Relaxed crystal structures

ZrTe2Se (P21/m), relaxed in optB86b-vdW:
{"group": "P2_1/m", "cell": {"a": 5.829, "b": 3.842, "c": 9.98, "beta": 100.3}, "sites": [["Zr", "2e", 0.2698, 0.25, 0.6451], ["Se", "2e", 0.7702, 0.25, 0.551], ["Te", "2e", 0.4202, 0.25, 0.1856], ["Te", "2e", 0.8875, 0.25, 0.1556]]}

In3Te2Se2 (P-3m1), relaxed in optB86b-vdW:
{"group": "P-3m1", "cell": {"a": 4.305, "c": 14.06}, "sites": [["In", "1a", 0, 0, 0], ["Te", "2d", "1/3", "2/3", 0.1211], ["In", "2d", "1/3", "2/3", 0.3219], ["Se", "2d", "2/3", "1/3", 0.3984]]}

In3Te2Se2 (R-3m), relaxed in optB86b-vdW:
{"group": "R-3m", "cell": {"a": 4.162, "c": 39.194}, "sites": [["In", "3a", 0, 0, 0], ["In", "6c", 0, 0, 0.4331], ["Te", "6c", 0, 0, 0.287], ["Se", "6c", 0, 0, 0.1323]]}

Y3Te2Se2 (R-3m), relaxed in optB86b-vdW:
{"group": "R-3m", "cell": {"a": 4.224, "c": 40.69}, "sites": [["Y", "3a", 0, 0, 0], ["Y", "6c", 0, 0, 0.4292], ["Te", "6c", 0, 0, 0.2873], ["Se", "6c", 0, 0, 0.1282]]}

Te2SeI2 (R-3m), relaxed in optB86b-vdW:
{"group": "R-3m", "cell": {"a": 4.623, "c": 27.233}, "sites": [["Se", "3a", 0, 0, 0], ["Te", "6c", 0, 0, 0.3802], ["I", "6c", 0, 0, 0.216]]}

TeSeI2 (R3m), relaxed in optB86b-vdW:
{"group": "R3m", "cell": {"a": 4.139, "c": 26.864}, "sites": [["I", "3a", 0, 0, 0], ["I", "3a", 0, 0, 0.217], ["Se", "3a", 0, 0, 0.4735], ["Te", "3a", 0, 0, 0.7482]]}

ZrTeSe (P21/m), relaxed in optB86b-vdW:
{"group": "P2_1/m", "cell": {"a": 6.672, "b": 3.851, "c": 6.535, "beta": 91.62}, "sites": [["Zr", "2e", 0.2597, 0.25, -0.0052], ["Se", "2e", 0.5907, 0.25, 0.2426], ["Te", "2e", 0.909, 0.25, 0.7224]]}

WTeSe (C2/m), relaxed in optB86b-vdW:
{"group": "C2/m", "cell": {"a": 14.37, "b": 3.388, "c": 6, "beta": 106.25}, "sites": [["W", "4i", 0.2561, 0, 0.1945], ["Te", "4i", 0.9036, 0, 0.1831], ["Se", "4i", 0.3472, 0, 0.644]]}

WTeSe (C2/m), relaxed in optB86b-vdW:
{"group": "C2/m", "cell": {"a": 13.81, "b": 3.339, "c": 6.252, "beta": 98.6}, "sites": [["W", "4i", 0.257, 0, 0.1789], ["Se", "4i", 0.8883, 0, 0.1265], ["Te", "4i", 0.3634, 0, 0.6046]]}
